Relaxed structures from a DFT study of a free-standing (111) film of 5 cation layers cut from cubic P-43m ZrO2; bare

They can include metastable forms, forms that only their symmetry keeps from distorting, and reference structures, such as a clean host or a free molecule. Many lattices were held, and may come from another functional. Learned potentials proposed many of the starting structures, and made any amorphous part.

A film (40 O and 20 Zr atoms), relaxed in r2SCAN+rVV10:
60
Lattice="7.2178 0 0 3.6089 6.2508 0 0 0 27.5" pbc="T T F"
O 5.698 1.101 6.98
O 3.892 4.228 6.983
O 1.789 1.029 7.193
O 7.201 4.156 7.193
Zr 7.274 2.092 7.824
Zr 5.471 5.219 7.824
Zr 3.677 2.201 7.921
Zr 9.092 5.326 7.92
O 3.863 0.173 8.515
O 2.056 3.297 8.514
O 5.372 3.049 8.738
O 3.566 6.178 8.738
O 7.445 2.18 9.914
O 5.64 5.305 9.911
O 3.501 2.04 10.157
O 8.915 5.165 10.157
Zr 0.051 0.033 10.802
Zr 3.639 0.037 10.773
Zr 1.834 3.163 10.773
Zr 5.465 3.159 10.801
O 5.613 1.16 11.399
O 3.81 4.286 11.4
O 1.695 0.959 11.661
O 7.108 4.087 11.661
O 3.789 0.097 12.87
O 1.984 3.222 12.869
O 5.254 3.032 13.148
O 10.667 6.158 13.148
Zr 5.408 1.037 13.748
Zr 3.604 4.163 13.748
Zr 1.808 1.037 13.753
Zr 7.222 4.163 13.753
O 7.376 2.168 14.353
O 5.571 5.293 14.352
O 3.427 1.98 14.631
O 8.841 5.104 14.631
O 5.52 1.115 15.839
O 3.716 4.241 15.84
O 1.603 0.913 16.101
O 7.016 4.039 16.101
Zr 3.578 2.036 16.727
Zr 7.165 2.04 16.699
Zr 5.361 5.166 16.698
Zr 8.991 5.161 16.728
O 3.715 0.034 17.343
O 1.911 3.159 17.343
O 5.183 3.021 17.589
O 10.596 6.148 17.589
O 7.257 2.151 18.763
O 5.452 5.276 18.762
O 3.354 1.9 18.986
O 8.767 5.026 18.986
Zr 1.735 2.996 19.58
Zr 7.148 6.121 19.58
Zr 5.354 3.108 19.676
Zr 10.767 6.233 19.676
O 5.427 1.044 20.307
O 3.623 4.17 20.307
O 1.516 0.975 20.52
O 6.929 4.101 20.52

A film (40 O and 20 Zr atoms), relaxed in r2SCAN+rVV10 with its symmetry held:
60
Lattice="7.2178 0 0 3.6089 6.2508 0 0 0 27.4" pbc="T T F"
O 1.657 0.957 6.989
O 5.561 0.957 6.989
O 3.609 4.337 6.989
O 7.218 4.167 7.154
Zr 7.218 2.047 7.79
Zr 5.382 5.227 7.79
Zr 9.054 5.227 7.79
Zr 3.609 2.084 7.874
O 3.609 0.152 8.504
O 1.936 3.049 8.504
O 5.282 3.049 8.504
O 0 0 8.704
O 7.218 2.273 9.902
O 5.578 5.114 9.902
O 8.858 5.114 9.902
O 3.609 2.084 10.142
Zr 0 0 10.736
Zr 5.421 3.13 10.7
Zr 9.015 3.13 10.7
Zr 7.218 6.242 10.7
O 1.676 0.968 11.389
O 5.542 0.968 11.389
O 3.609 4.316 11.389
O 7.218 4.167 11.61
O 3.609 0.212 12.849
O 1.988 3.019 12.849
O 5.23 3.019 12.849
O 0 0 13.135
Zr 1.813 1.047 13.652
Zr 5.405 1.047 13.652
Zr 3.609 4.158 13.652
Zr 7.218 4.167 13.666
O 7.218 2.242 14.328
O 5.55 5.13 14.328
O 8.885 5.13 14.328
O 3.609 2.084 14.578
O 1.633 0.943 15.796
O 5.584 0.943 15.796
O 3.609 4.365 15.796
O 7.218 4.167 16.078
Zr 3.609 2.084 16.639
Zr 7.218 2.068 16.593
Zr 5.4 5.217 16.593
Zr 9.035 5.217 16.593
O 3.609 0.148 17.298
O 1.933 3.051 17.298
O 5.285 3.051 17.298
O 0 0 17.511
O 7.218 2.268 18.691
O 5.573 5.117 18.691
O 8.862 5.117 18.691
O 3.609 2.084 18.961
Zr 5.442 3.142 19.478
Zr 8.994 3.142 19.478
Zr 7.218 6.218 19.478
Zr 0 0 19.575
O 1.702 0.983 20.236
O 5.516 0.983 20.236
O 3.609 4.286 20.236
O 7.218 4.167 20.411

A film (40 O and 20 Zr atoms), relaxed in r2SCAN+rVV10:
60
Lattice="7.2178 0 0 3.6089 6.2508 0 0 0 27.6" pbc="T T F"
O 1.515 1.107 7.027
O 3.315 4.229 7.025
O 5.425 1.038 7.241
O 7.228 4.164 7.242
Zr 7.157 2.099 7.871
Zr 8.962 5.224 7.871
Zr 3.537 2.211 7.965
Zr 5.345 5.336 7.966
O 3.352 0.182 8.562
O 5.154 3.308 8.562
O 1.842 3.058 8.786
O 3.647 6.181 8.784
O 6.986 2.186 9.958
O 8.792 5.313 9.959
O 3.714 2.047 10.205
O 5.519 5.173 10.205
Zr 3.575 0.046 10.821
Zr 7.163 0.041 10.849
Zr 5.379 3.171 10.821
Zr 8.968 3.166 10.85
O 1.6 1.168 11.447
O 3.405 4.294 11.447
O 5.52 0.968 11.71
O 7.324 4.092 11.71
O 3.426 0.104 12.918
O 5.231 3.23 12.918
O 1.962 3.039 13.197
O 3.767 6.164 13.197
Zr 1.807 1.045 13.798
Zr 5.407 1.044 13.801
Zr 3.612 4.17 13.798
Zr 7.211 4.169 13.801
O 7.056 2.175 14.401
O 8.861 5.3 14.401
O 3.789 1.985 14.68
O 5.593 5.11 14.681
O 1.695 1.123 15.889
O 3.498 4.247 15.889
O 5.613 0.92 16.152
O 7.419 4.045 16.151
Zr 7.268 2.047 16.749
Zr 9.073 5.173 16.749
Zr 3.638 2.041 16.777
Zr 5.442 5.166 16.777
O 3.498 0.039 17.393
O 5.304 3.165 17.392
O 2.034 3.029 17.641
O 3.838 6.153 17.64
O 7.177 2.158 18.813
O 8.981 5.287 18.814
O 3.864 1.903 19.036
O 5.666 5.03 19.037
Zr 5.479 2.998 19.634
Zr 7.28 6.125 19.632
Zr 1.862 3.114 19.728
Zr 3.666 6.24 19.727
O 1.79 1.05 20.356
O 3.593 4.175 20.357
O 5.706 0.988 20.575
O 7.508 4.111 20.573
